Relaxed point defects in TiAl2Fe5 (P4/mmm)

Each is one defect in a periodic cell, named by the atoms that it adds and removes. Nearby atoms may have rearranged, and its site needn't be the most stable one. Unless it was free, the lattice is the bulk crystal's, which may come from another functional.

One interstitial H atom (Al8Fe20HTi4, net moment 39.6 μB), relaxed in r2SCAN with the lattice free:
33
Lattice="0 -8.0012 0 8.1158 8.0012 0 -20.2894 -20.0029 6.2222" pbc="T T T"
Fe -4.038 -10.01 1.6
Fe -2.01 -8.012 1.603
Fe -4.038 -6.009 1.596
Fe -2.01 -4.006 1.603
Fe 2.05 -4.006 1.603
Fe 0.02 -2.008 1.579
Fe 2.05 -0.011 1.603
Fe 0.02 -6.009 1.676
Fe -10.127 -14.01 3.114
Al -8.096 -11.99 3.114
Fe -10.122 -10.01 3.105
Fe -6.07 -10.01 3.105
Al -8.096 -8.029 3.114
Al -4.038 -7.989 3.106
Fe -6.064 -6.009 3.114
Al -4.038 -4.029 3.106
Fe -12.154 -18.011 4.544
Fe -14.184 -20.014 4.617
Fe -14.184 -16.008 4.617
Fe -10.124 -16.008 4.617
Fe -12.154 -14.01 4.641
Fe -8.096 -14.01 4.619
Fe -10.124 -12.013 4.617
Fe -8.096 -10.01 4.624
H -20.27 -26.012 6.221
Ti -20.27 -23.998 6.221
Al -18.239 -22.011 6.221
Ti -20.27 -20.025 6.221
Ti -16.212 -20.017 6.221
Al -18.204 -18.011 6.221
Al -14.219 -18.011 6.221
Ti -16.212 -16.005 6.221
Al -14.184 -14.01 6.221
